Relaxed structures from a DFT study of an N dangling bond (backed by two Si and one Ga) near the interface of Si3N4 on the polar faces of GaN

They can include metastable forms and reference structures, such as a clean host or a free molecule. Learned potentials proposed many of the starting structures, and made any amorphous part.

A reaction's end (Ga75H22N146Si50, net moment 1 μB), relaxed in r2SCAN:
293
Lattice="11.4786 0 0 -0.4415 11.4701 0 -0.2932 -0.2245 23.9293" pbc="T T T"
H 7.245 10.291 0.022
N 10.161 1.234 0.442
N 0.034 6.631 0.548
N 9.183 4.407 0.687
N 1.686 0.433 0.836
N 6.993 1.966 0.793
N 3.839 2.716 0.841
N 0.762 3.569 0.837
N 6.132 4.981 0.767
N 2.168 8.857 0.83
N 10.539 9.635 0.782
N 4.302 11.093 0.782
N 3.058 5.777 0.862
N 8.303 7.355 0.929
N 5.265 8.079 0.894
N 7.417 10.403 1.01
Ga 8.737 2.5 1.252
Ga 10.134 7.84 1.35
Ga 9.232 10.972 1.314
Ga 6.53 0.274 1.446
Ga 0.403 1.679 1.358
Ga 5.693 3.171 1.41
Ga 10.95 4.875 1.422
Ga 4.752 6.262 1.416
Ga 1.786 7.029 1.367
Ga 0.842 10.183 1.383
Ga 3.371 0.902 1.455
Ga 2.584 4.088 1.467
Ga 7.845 5.561 1.464
Ga 3.917 9.339 1.491
Ga 6.998 8.614 1.561
N 0.356 1.738 3.334
N 8.795 2.502 3.267
N 10.967 4.829 3.341
N 10.105 7.842 3.31
N 9.219 10.934 3.293
N 6.533 0.194 3.398
N 3.474 0.944 3.403
N 5.654 3.257 3.368
N 2.571 3.999 3.407
N 7.874 5.546 3.382
N 4.814 6.313 3.385
N 1.693 7.085 3.351
N 3.91 9.36 3.41
N 0.815 10.119 3.357
N 7.002 8.609 3.464
Ga 1.681 0.446 3.986
Ga 10.09 1.233 3.988
Ga 7.012 1.992 3.96
Ga 3.901 2.73 4.028
Ga 0.803 3.506 3.997
Ga 9.21 4.263 3.984
Ga 6.101 5.025 4.022
Ga 3.025 5.802 3.987
Ga -0.052 6.599 4.017
Ga 8.351 7.331 4.019
Ga 2.122 8.858 4.019
Ga 10.53 9.643 3.972
Ga 7.455 10.424 4.006
Ga 5.228 8.079 4.06
Ga 4.344 11.153 4.055
N 7.006 1.98 5.929
N 9.213 4.268 5.934
N 10.525 9.639 5.93
N 1.687 0.448 5.956
N 10.09 1.216 5.95
N 3.902 2.734 5.976
N 0.81 3.504 5.952
N 6.113 5.024 5.962
N 3.023 5.796 5.95
N -0.066 6.576 5.962
N 8.341 7.336 5.959
N 5.226 8.086 5.993
N 2.131 8.866 5.966
N 7.452 10.407 5.957
N 4.343 11.151 5.997
Ga 6.559 0.203 6.602
Ga 3.446 0.956 6.62
Ga 0.377 1.724 6.616
Ga 8.761 2.485 6.586
Ga 5.672 3.235 6.595
Ga 2.578 4.013 6.602
Ga 10.979 4.781 6.589
Ga 7.881 5.544 6.568
Ga 4.785 6.289 6.606
Ga 1.714 7.076 6.593
Ga 10.101 7.87 6.599
Ga 7.003 8.618 6.579
Ga 3.895 9.363 6.612
Ga 0.807 10.14 6.612
Ga 9.214 10.904 6.607
N 8.757 2.488 8.536
N 5.665 3.225 8.542
N 10.993 4.781 8.541
N 7.874 5.553 8.504
N 1.722 7.074 8.536
N 10.106 7.893 8.547
N 6.995 8.618 8.523
N 6.547 0.188 8.562
N 3.446 0.952 8.572
N 0.384 1.718 8.583
N 2.582 4.003 8.563
N 4.79 6.273 8.554
N 3.893 9.344 8.551
N 0.813 10.129 8.578
N 9.212 10.899 8.566
Ga 9.203 4.291 9.127
Ga -0.054 6.592 9.132
Ga 8.332 7.342 9.121
Ga 5.234 8.068 9.143
Ga 10.084 1.217 9.192
Ga 6.991 1.975 9.198
Ga 3.905 2.729 9.227
Ga 0.832 3.499 9.231
Ga 6.127 4.995 9.176
Ga 3.016 5.785 9.199
Ga 2.134 8.848 9.217
Ga 7.441 10.39 9.191
Ga 4.32 11.13 9.18
Ga 1.7 0.426 9.262
Ga 10.542 9.669 9.278
N 9.202 4.333 11.049
N 8.343 7.363 11.035
N 10.065 1.231 11.129
N 6.141 4.955 11.127
N -0.054 6.628 11.05
N 5.244 8.025 11.081
N 4.282 11.079 11.114
N 1.694 0.401 11.22
N 7 1.959 11.156
N 3.91 2.724 11.179
N 0.833 3.511 11.234
N 3.011 5.78 11.159
N 2.147 8.817 11.177
N 7.426 10.385 11.161
N 10.547 9.727 11.309
Ga 10.967 4.858 11.638
Ga 6.477 0.161 11.718
Ga 8.777 2.555 11.698
Ga 7.869 5.607 11.72
Ga 4.81 6.228 11.713
Ga 10.089 7.885 11.725
Ga 6.998 8.576 11.7
Ga 3.934 9.271 11.743
Ga 0.353 1.687 11.84
Ga 1.677 7.038 11.809
Ga 3.459 0.927 11.872
Ga 5.687 3.187 11.877
Ga 2.624 4.01 11.868
Ga 9.125 10.992 11.869
Ga 0.92 10.092 11.989
H 3.486 0.979 13.427
H 0.251 1.507 13.383
N 9.029 2.94 13.537
N 6.14 0.099 13.554
N 10.812 5.207 13.562
N 8.097 5.772 13.633
N 5.005 6.073 13.621
N 10.008 7.82 13.627
N 6.982 8.259 13.589
N 1.43 7.08 13.745
N 4.064 8.666 13.743
N 2.994 4.285 13.824
N 9.049 -0.008 13.93
N 5.481 3.079 13.863
H -0.006 4.535 13.981
N 1.544 9.771 13.959
Si 9.172 4.565 14.057
Si 8.409 7.412 14.146
H 4.268 9.602 14.13
Si 5.499 7.594 14.199
Si -0.213 6.83 14.261
H 0.503 2.658 14.446
Si 4.696 4.569 14.38
Si 2.392 8.319 14.483
H 9.338 10.957 14.482
Si 5.73 1.475 14.572
Si 6.977 11.211 14.624
Si 8.893 1.724 14.705
N 0.579 3.415 15.132
N 7.337 1.396 15.328
Si 2.161 3.956 15.323
Si 0.897 10.578 15.251
N 1.54 0.786 15.499
N 9.311 4.361 15.716
N 10.676 10.642 15.686
N 4.694 0.529 15.88
N 10.144 1.844 15.915
N 3.316 2.784 15.858
N 5.702 7.648 15.91
N 8.472 7.868 15.853
N 6.586 10.185 15.911
N -0.382 6.806 16.016
N 4.698 4.834 16.107
Si 3.045 1.182 16.244
Si 10.663 3.463 16.17
N 2.814 8.036 16.172
Si -0.077 0.798 16.288
H 9.109 5.13 16.337
N 1.951 5.301 16.404
Si 7.042 8.603 16.436
H 7.35 3.995 16.52
H 6.817 4.505 16.559
Si 9.803 7.594 16.899
Si 4.386 7.944 16.902
N 1.289 10.014 16.896
Si 5.271 10.899 16.892
Si 4.522 3.352 17.005
H 6.402 2.087 17.104
Si 3.45 5.419 17.213
Si 0.491 5.777 17.165
Si -0.359 10.194 17.305
N 4.248 9.602 17.507
N -0.375 4.214 17.619
Si 2.518 9.171 17.606
N 5.652 2.352 17.747
N 2.61 1.365 17.903
H 6.794 6.109 17.888
N 10.299 8.919 17.947
N -0.125 0.314 18.012
N 9.399 6.437 18.09
N 4.072 6.715 18.109
N 6.853 0.131 18.171
N 3.467 4.017 18.201
N 7.089 8.779 18.151
H 2.056 0.618 18.297
H 8.752 2.14 18.646
N 0.604 6.762 18.599
Si 7.929 6.003 18.811
Si 2.663 2.729 18.938
Si 7.371 10.372 18.879
Si 10.069 3.892 19.049
N 9.653 2.21 19.113
Si 5.907 1.267 19.162
N 8.356 4.431 19.336
N 2.118 8.855 19.341
Si 10.37 0.689 19.419
Si 10.566 6.52 19.381
N 8.981 10.681 19.503
Si 10.109 9.303 19.65
Si 6.51 8.134 19.72
Si 4.283 6.285 19.834
N 4.975 -0.067 19.958
N 1.291 3.027 19.966
Si 1.609 7.275 19.952
N 3.809 2.305 20.122
N 10.929 4.983 20.078
N 5.428 4.903 20.165
N 2.569 5.867 20.276
N 7.504 6.872 20.263
N 9.901 7.778 20.326
N 4.902 7.931 20.277
N 6.644 9.763 20.319
N 6.4 2.473 20.373
Si 7.119 4.035 20.439
N 2.143 0.324 20.502
Si 1.124 4.656 20.616
N -0.025 9.892 20.601
Si 1.721 10.069 20.586
Si 3.775 0.744 20.799
Si 4.895 3.371 20.757
Si 4.783 9.74 20.809
N 10.989 0.938 21.138
Si 1.129 1.599 21.058
H -0.384 10.705 21.118
Si 8.698 7.383 21.483
H 0.167 8.238 21.531
N 0.707 7.373 21.57
N 3.137 9.879 21.682
Si 7.262 10.105 21.92
N 8.361 0.296 22.146
N 7.366 4.304 22.176
N 0.775 4.832 22.324
N 8.212 8.761 22.328
N 4.517 3.64 22.415
N 9.549 6.032 22.369
N 5.531 10.152 22.408
H 7.562 0.835 22.502
N 4.077 0.942 22.475
Si 9.803 1.263 22.502
N 1.677 2.303 22.539
N 10.123 3.038 22.521
H 5.498 6.121 22.566
Si -0.16 6.241 22.656
Si 8.971 4.4 22.841
Si 5.789 4.723 22.948
Si 3.429 2.408 23.05
Si 0.382 3.355 23.046
Si 4.05 10.83 22.963
H 1.933 8.629 23.737
H 10.17 9.394 23.69
H 7.954 7.281 23.848
H 5.011 7.908 23.803

A reaction's end (Ga75H22N146Si50, net moment 1 μB), relaxed in r2SCAN:
293
Lattice="11.4786 0 0 -0.4415 11.4701 0 -0.2932 -0.2245 23.9293" pbc="T T T"
H 7.246 10.291 0.022
N 10.161 1.234 0.442
N 0.034 6.631 0.547
N 9.183 4.407 0.686
N 1.686 0.433 0.836
N 6.993 1.966 0.793
N 3.839 2.716 0.84
N 0.763 3.569 0.837
N 6.132 4.981 0.766
N 2.168 8.857 0.829
N 10.539 9.635 0.781
N 4.302 11.093 0.781
N 3.058 5.777 0.861
N 8.304 7.355 0.928
N 5.265 8.079 0.893
N 7.417 10.403 1.01
Ga 8.737 2.5 1.251
Ga 10.135 7.84 1.349
Ga 9.232 10.972 1.314
Ga 6.53 0.274 1.445
Ga 0.404 1.679 1.357
Ga 5.693 3.171 1.409
Ga 10.95 4.875 1.421
Ga 4.752 6.262 1.416
Ga 1.786 7.029 1.367
Ga 0.842 10.183 1.383
Ga 3.371 0.903 1.454
Ga 2.584 4.088 1.466
Ga 7.846 5.561 1.463
Ga 3.918 9.339 1.49
Ga 6.998 8.614 1.561
N 0.356 1.738 3.334
N 8.795 2.502 3.267
N 10.967 4.829 3.34
N 10.105 7.843 3.31
N 9.219 10.935 3.293
N 6.533 0.194 3.397
N 3.474 0.944 3.403
N 5.654 3.257 3.367
N 2.571 3.999 3.407
N 7.874 5.546 3.381
N 4.815 6.313 3.384
N 1.694 7.085 3.351
N 3.91 9.36 3.409
N 0.815 10.119 3.357
N 7.002 8.609 3.463
Ga 1.681 0.446 3.985
Ga 10.09 1.233 3.988
Ga 7.012 1.992 3.96
Ga 3.901 2.73 4.027
Ga 0.803 3.506 3.997
Ga 9.21 4.263 3.983
Ga 6.101 5.025 4.021
Ga 3.025 5.802 3.986
Ga -0.051 6.599 4.016
Ga 8.351 7.331 4.018
Ga 2.123 8.858 4.018
Ga 10.53 9.643 3.972
Ga 7.455 10.424 4.006
Ga 5.229 8.079 4.059
Ga 4.345 11.153 4.054
N 10.09 1.216 5.949
N 7.006 1.98 5.928
N 9.214 4.268 5.933
N 3.023 5.796 5.95
N 10.525 9.64 5.93
N 1.687 0.449 5.956
N 3.902 2.734 5.976
N 0.81 3.504 5.951
N 6.114 5.024 5.961
N -0.066 6.576 5.962
N 8.341 7.336 5.958
N 5.226 8.086 5.993
N 2.131 8.866 5.966
N 7.452 10.407 5.957
N 4.344 11.151 5.996
Ga 6.559 0.203 6.601
Ga 3.447 0.956 6.619
Ga 0.377 1.724 6.615
Ga 8.761 2.485 6.586
Ga 5.673 3.235 6.594
Ga 2.579 4.013 6.602
Ga 10.979 4.781 6.588
Ga 7.881 5.544 6.567
Ga 4.785 6.289 6.605
Ga 1.714 7.077 6.592
Ga 10.101 7.87 6.598
Ga 7.003 8.618 6.578
Ga 3.895 9.363 6.612
Ga 0.807 10.14 6.612
Ga 9.214 10.904 6.607
N 8.758 2.488 8.536
N 5.665 3.225 8.541
N 10.993 4.781 8.54
N 7.874 5.553 8.503
N 1.722 7.074 8.536
N 10.106 7.893 8.546
N 6.995 8.618 8.522
N 6.547 0.188 8.561
N 3.446 0.952 8.571
N 0.384 1.718 8.583
N 2.582 4.003 8.562
N 4.79 6.273 8.553
N 3.893 9.344 8.551
N 0.813 10.129 8.578
N 9.212 10.899 8.566
Ga 9.203 4.291 9.126
Ga -0.054 6.592 9.131
Ga 8.332 7.342 9.12
Ga 5.234 8.069 9.142
Ga 10.084 1.218 9.191
Ga 6.991 1.975 9.198
Ga 3.905 2.729 9.226
Ga 0.833 3.499 9.23
Ga 6.127 4.995 9.176
Ga 3.016 5.785 9.198
Ga 2.134 8.848 9.216
Ga 7.441 10.39 9.191
Ga 4.32 11.13 9.18
Ga 1.7 0.426 9.261
Ga 10.542 9.669 9.278
N 9.203 4.333 11.048
N -0.054 6.629 11.05
N 8.343 7.363 11.034
N 10.064 1.231 11.129
N 6.141 4.956 11.127
N 5.244 8.026 11.08
N 4.282 11.079 11.114
N 1.694 0.401 11.219
N 7 1.959 11.155
N 3.91 2.724 11.178
N 0.833 3.511 11.233
N 3.011 5.781 11.158
N 2.147 8.817 11.177
N 7.426 10.385 11.16
N 10.547 9.727 11.308
Ga 10.967 4.859 11.637
Ga 6.477 0.161 11.717
Ga 8.777 2.555 11.698
Ga 7.869 5.608 11.719
Ga 4.811 6.228 11.712
Ga 10.089 7.885 11.724
Ga 6.998 8.576 11.7
Ga 3.934 9.272 11.742
Ga 0.353 1.687 11.839
Ga 1.677 7.039 11.809
Ga 3.458 0.927 11.871
Ga 5.686 3.188 11.877
Ga 2.624 4.011 11.868
Ga 9.125 10.992 11.868
Ga 0.92 10.092 11.989
H 3.484 0.978 13.427
H 0.25 1.509 13.382
N 9.03 2.94 13.536
N 6.141 0.099 13.554
N 10.812 5.208 13.561
N 8.097 5.772 13.632
N 5.005 6.073 13.62
N 10.008 7.82 13.626
N 6.982 8.259 13.588
N 1.43 7.079 13.745
N 4.064 8.666 13.742
N 2.994 4.285 13.824
N 9.05 -0.007 13.93
N 5.481 3.079 13.863
H -0.006 4.536 13.98
N 1.544 9.771 13.959
Si 9.173 4.565 14.057
Si 8.409 7.412 14.146
H 4.268 9.602 14.129
Si 5.499 7.595 14.198
Si -0.213 6.83 14.26
H 0.503 2.658 14.446
Si 4.696 4.569 14.379
Si 2.392 8.319 14.483
H 9.339 10.957 14.482
Si 5.731 1.475 14.571
Si 6.978 11.212 14.623
Si 8.893 1.724 14.705
N 0.579 3.415 15.131
N 7.337 1.396 15.328
Si 2.161 3.956 15.322
Si 0.897 10.578 15.251
N 1.54 0.786 15.499
N 9.311 4.362 15.715
N 10.676 10.643 15.685
N 4.694 0.529 15.879
N 10.144 1.844 15.915
N 3.316 2.784 15.857
N 5.702 7.648 15.909
N 8.472 7.868 15.852
N 6.586 10.185 15.91
N -0.382 6.807 16.015
N 4.698 4.834 16.107
Si 3.046 1.182 16.244
Si 10.663 3.464 16.17
N 2.814 8.037 16.172
Si -0.076 0.798 16.288
H 9.108 5.13 16.336
N 1.952 5.301 16.403
Si 7.042 8.603 16.435
H 7.353 3.993 16.521
H 6.818 4.502 16.561
Si 9.803 7.594 16.898
Si 4.386 7.944 16.901
N 1.289 10.015 16.896
Si 5.271 10.899 16.891
Si 4.522 3.352 17.004
H 6.402 2.087 17.104
Si 3.45 5.419 17.212
Si 0.492 5.778 17.164
Si -0.359 10.194 17.305
N 4.248 9.603 17.507
N -0.375 4.214 17.619
Si 2.518 9.171 17.605
N 5.652 2.352 17.747
N 2.61 1.365 17.903
H 6.794 6.109 17.887
N 10.299 8.919 17.946
N -0.124 0.314 18.012
N 9.4 6.437 18.09
N 4.073 6.716 18.109
N 6.853 0.132 18.171
N 3.467 4.017 18.2
N 7.089 8.78 18.15
H 2.057 0.617 18.297
H 8.752 2.14 18.647
N 0.605 6.762 18.599
Si 7.93 6.004 18.811
Si 2.663 2.729 18.937
Si 7.371 10.372 18.879
Si 10.069 3.892 19.048
N 9.653 2.211 19.113
Si 5.907 1.267 19.162
N 8.356 4.431 19.336
N 2.118 8.855 19.34
Si 10.37 0.689 19.419
Si 10.566 6.52 19.381
N 8.981 10.681 19.502
Si 10.11 9.303 19.649
Si 6.51 8.134 19.72
Si 4.283 6.285 19.833
N 4.975 -0.067 19.958
N 1.292 3.027 19.966
Si 1.609 7.276 19.952
N 3.81 2.305 20.121
N 10.929 4.983 20.078
N 5.428 4.904 20.164
N 2.569 5.867 20.275
N 7.505 6.872 20.263
N 9.901 7.778 20.326
N 4.902 7.931 20.277
N 6.644 9.764 20.319
N 6.4 2.473 20.373
Si 7.119 4.035 20.439
N 2.144 0.325 20.502
Si 1.124 4.656 20.615
N -0.025 9.892 20.601
Si 1.721 10.069 20.585
Si 3.775 0.745 20.799
Si 4.896 3.371 20.757
Si 4.783 9.74 20.809
N 10.989 0.938 21.137
Si 1.13 1.599 21.057
H -0.383 10.705 21.117
Si 8.698 7.383 21.483
H 0.167 8.238 21.53
N 0.707 7.373 21.57
N 3.137 9.879 21.681
Si 7.262 10.105 21.919
N 8.361 0.296 22.146
N 7.366 4.304 22.176
N 0.775 4.832 22.323
N 8.212 8.761 22.327
N 4.517 3.64 22.415
N 9.549 6.032 22.369
N 5.531 10.152 22.407
H 7.562 0.835 22.503
N 4.078 0.942 22.474
Si 9.804 1.263 22.502
N 1.677 2.304 22.538
N 10.123 3.038 22.521
H 5.498 6.121 22.566
Si -0.16 6.241 22.656
Si 8.971 4.4 22.84
Si 5.789 4.724 22.947
Si 3.429 2.409 23.049
Si 0.382 3.355 23.045
Si 4.051 10.83 22.962
H 1.933 8.629 23.737
H 10.171 9.394 23.689
H 7.954 7.281 23.847
H 5.011 7.908 23.802

A reaction's end (Ga75H22N146Si50, net moment 1 μB), relaxed in r2SCAN:
293
Lattice="11.4786 0 0 -0.4415 11.4701 0 -0.2932 -0.2245 23.9293" pbc="T T T"
H 7.246 10.299 0.022
N 10.162 1.228 0.444
N 0.035 6.625 0.544
N 9.185 4.401 0.686
N 1.688 0.429 0.839
N 6.995 1.962 0.795
N 3.84 2.71 0.839
N 0.764 3.563 0.836
N 6.134 4.977 0.763
N 2.169 8.853 0.829
N 10.541 9.632 0.781
N 4.304 11.087 0.782
N 3.059 5.773 0.862
N 8.306 7.352 0.926
N 5.267 8.075 0.892
N 7.42 10.401 1.01
Ga 8.74 2.495 1.25
Ga 10.137 7.836 1.346
Ga 9.235 10.969 1.315
Ga 6.531 0.27 1.446
Ga 0.405 1.675 1.358
Ga 5.694 3.168 1.407
Ga 10.952 4.871 1.418
Ga 4.754 6.258 1.412
Ga 1.786 7.026 1.363
Ga 0.843 10.179 1.384
Ga 3.374 0.898 1.454
Ga 2.585 4.083 1.463
Ga 7.848 5.557 1.458
Ga 3.919 9.334 1.491
Ga 7 8.611 1.557
N 0.358 1.738 3.335
N 8.798 2.501 3.268
N 10.969 4.829 3.338
N 1.695 7.087 3.349
N 10.108 7.844 3.308
N 9.223 10.935 3.295
N 6.535 0.194 3.399
N 3.476 0.945 3.404
N 5.656 3.257 3.367
N 2.572 3.999 3.406
N 7.877 5.546 3.378
N 4.817 6.314 3.382
N 3.912 9.361 3.409
N 0.817 10.12 3.358
N 7.005 8.609 3.461
Ga 1.683 0.447 3.986
Ga 10.094 1.234 3.99
Ga 7.015 1.993 3.958
Ga 3.903 2.731 4.026
Ga 0.805 3.506 3.996
Ga 9.213 4.264 3.98
Ga 6.104 5.027 4.018
Ga 3.027 5.804 3.981
Ga -0.05 6.599 4.014
Ga 8.354 7.332 4.014
Ga 2.124 8.859 4.019
Ga 10.533 9.644 3.973
Ga 7.458 10.425 4.004
Ga 5.231 8.08 4.055
Ga 4.346 11.154 4.054
N 7.01 1.984 5.929
N 9.217 4.271 5.932
N 3.024 5.802 5.945
N 10.531 9.645 5.933
N 1.69 0.454 5.958
N 10.095 1.221 5.954
N 3.904 2.74 5.976
N 0.811 3.507 5.952
N 6.117 5.029 5.96
N -0.064 6.58 5.96
N 8.346 7.341 5.955
N 5.229 8.092 5.989
N 2.132 8.873 5.967
N 7.457 10.411 5.956
N 4.345 11.157 5.997
Ga 6.562 0.206 6.597
Ga 3.448 0.962 6.619
Ga 0.382 1.728 6.622
Ga 8.766 2.489 6.584
Ga 5.676 3.241 6.59
Ga 2.579 4.021 6.598
Ga 10.982 4.785 6.589
Ga 7.887 5.55 6.562
Ga 4.787 6.297 6.598
Ga 1.715 7.083 6.591
Ga 10.106 7.875 6.598
Ga 7.007 8.622 6.574
Ga 3.897 9.368 6.61
Ga 0.811 10.148 6.618
Ga 9.219 10.908 6.608
N 8.762 2.494 8.537
N 5.67 3.234 8.541
N 10.996 4.788 8.541
N 7.884 5.563 8.499
N 4.792 6.286 8.544
N 1.721 7.086 8.533
N 10.112 7.902 8.548
N 7 8.624 8.518
N 3.895 9.354 8.549
N 6.551 0.192 8.558
N 3.448 0.964 8.574
N 0.392 1.724 8.595
N 2.581 4.016 8.556
N 0.82 10.146 8.59
N 9.218 10.907 8.568
Ga 9.209 4.298 9.127
Ga -0.05 6.599 9.135
Ga 8.338 7.352 9.119
Ga 5.237 8.08 9.138
Ga 10.089 1.225 9.194
Ga 6.996 1.976 9.187
Ga 3.901 2.748 9.215
Ga 0.837 3.511 9.238
Ga 6.132 5.014 9.155
Ga 3.017 5.798 9.197
Ga 2.137 8.857 9.221
Ga 7.447 10.395 9.186
Ga 4.321 11.139 9.174
Ga 1.71 0.44 9.282
Ga 10.549 9.677 9.282
N 8.349 7.375 11.034
N 10.067 1.24 11.135
N 9.203 4.337 11.052
N 6.146 4.981 11.106
N 3.009 5.799 11.142
N -0.054 6.634 11.054
N 5.25 8.044 11.074
N 4.281 11.091 11.109
N 6.997 1.958 11.156
N 3.9 2.754 11.169
N 0.832 3.523 11.235
N 2.15 8.83 11.178
N 7.433 10.391 11.154
N 1.721 0.425 11.264
N 10.559 9.74 11.315
Ga 10.968 4.866 11.647
Ga 6.48 0.152 11.713
Ga 8.777 2.562 11.699
Ga 7.875 5.62 11.713
Ga 4.801 6.249 11.702
Ga 10.096 7.894 11.73
Ga 7.003 8.584 11.701
Ga 3.936 9.28 11.749
Ga 5.672 3.214 11.775
Ga 1.68 7.048 11.815
Ga 3.494 0.961 11.862
Ga 0.355 1.708 11.851
Ga 2.608 4.048 11.92
Ga 9.131 10.996 11.866
Ga 0.933 10.101 12.009
H 3.765 1.113 13.442
H 0.212 1.513 13.388
N 6.105 -0.016 13.544
N 8.95 2.946 13.554
N 10.806 5.196 13.578
N 8.091 5.771 13.629
N 5.019 6.096 13.597
N 10.003 7.816 13.628
N 6.988 8.277 13.592
N 1.408 7.121 13.738
N 4.064 8.675 13.742
N 2.954 4.269 13.794
N 9.03 -0.017 13.93
N 5.579 3.126 13.862
H -0.003 4.53 13.997
N 1.571 9.808 13.959
H 6.548 3.378 14.095
Si 9.165 4.571 14.071
Si 8.406 7.415 14.147
H 4.269 9.612 14.123
Si 5.5 7.603 14.193
Si -0.211 6.833 14.264
H 0.46 2.642 14.448
Si 4.557 4.643 14.35
Si 2.389 8.329 14.48
H 9.328 10.955 14.478
Si 5.601 1.317 14.573
Si 6.963 11.159 14.614
Si 8.839 1.702 14.708
N 0.563 3.384 15.145
N 7.26 1.357 15.274
Si 2.183 3.897 15.264
Si 0.897 10.587 15.253
N 1.522 0.794 15.506
N 9.248 4.345 15.739
N 10.671 10.632 15.679
N 3.372 2.726 15.845
N 4.657 0.443 15.9
N 10.099 1.829 15.909
N 5.697 7.636 15.905
N 8.473 7.851 15.855
N 6.592 10.161 15.926
N -0.384 6.784 16.014
N 4.688 4.83 16.082
Si 10.634 3.446 16.17
N 2.807 8.031 16.169
Si -0.102 0.793 16.282
Si 3.023 1.165 16.279
H 7.099 4.056 16.285
H 9.105 5.138 16.35
N 1.948 5.245 16.394
Si 7.041 8.576 16.443
Si 9.808 7.578 16.898
Si 4.378 7.914 16.9
N 1.291 10.016 16.896
Si 5.273 10.852 16.917
Si 4.539 3.334 16.979
H 6.41 2.042 17.073
Si 3.438 5.385 17.204
Si 0.5 5.743 17.153
Si -0.361 10.186 17.3
N 4.251 9.564 17.53
N 11.082 4.194 17.615
Si 2.514 9.155 17.603
N 5.677 2.334 17.725
H 6.808 6.042 17.843
N 2.593 1.339 17.927
N 10.305 8.905 17.943
N -0.143 0.304 18.005
N 9.399 6.422 18.086
N 4.062 6.687 18.102
N 6.855 0.107 18.174
N 3.494 3.991 18.197
N 7.09 8.754 18.155
H 2.042 0.6 18.337
H 8.746 2.125 18.647
N 0.607 6.736 18.59
Si 7.928 5.978 18.794
Si 2.673 2.718 18.935
Si 7.374 10.347 18.883
N 9.644 2.192 19.121
Si 10.064 3.872 19.051
Si 5.912 1.257 19.155
N 8.357 4.413 19.334
N 2.11 8.838 19.338
Si 10.364 0.672 19.421
Si 10.568 6.499 19.373
N 8.981 10.659 19.506
Si 10.113 9.284 19.647
Si 6.505 8.111 19.721
Si 4.279 6.263 19.825
Si 1.607 7.256 19.944
N 4.978 -0.081 19.956
N 1.298 3.014 19.965
N 3.813 2.288 20.122
N 10.929 4.964 20.076
N 5.43 4.888 20.166
N 7.503 6.847 20.25
N 2.567 5.847 20.273
N 9.902 7.758 20.319
N 4.897 7.909 20.275
N 6.642 9.741 20.32
N 6.402 2.46 20.369
Si 7.118 4.023 20.436
N 2.143 0.307 20.511
Si 1.126 4.641 20.613
N -0.026 9.877 20.601
Si 1.72 10.052 20.587
Si 3.776 0.728 20.798
Si 4.897 3.355 20.756
Si 4.782 9.723 20.807
N 10.99 0.925 21.137
Si 1.131 1.587 21.056
H -0.386 10.691 21.117
Si 8.697 7.36 21.472
H 0.167 8.222 21.524
N 0.707 7.358 21.564
N 3.139 9.864 21.681
Si 7.263 10.083 21.919
N 8.365 0.275 22.149
N 7.366 4.291 22.174
N 0.776 4.82 22.322
N 8.209 8.736 22.323
N 4.519 3.627 22.414
N 9.55 6.016 22.365
N 5.532 10.135 22.408
H 7.565 0.814 22.502
N 4.079 0.929 22.474
Si 9.805 1.25 22.501
N 1.677 2.291 22.539
N 10.123 3.025 22.521
H 5.498 6.112 22.562
Si -0.16 6.229 22.651
Si 8.971 4.387 22.838
Si 5.789 4.714 22.942
Si 3.43 2.397 23.047
Si 0.382 3.343 23.044
Si 4.053 10.817 22.961
H 1.934 8.627 23.736
H 10.176 9.392 23.689
H 7.958 7.282 23.844
H 5.012 7.906 23.801
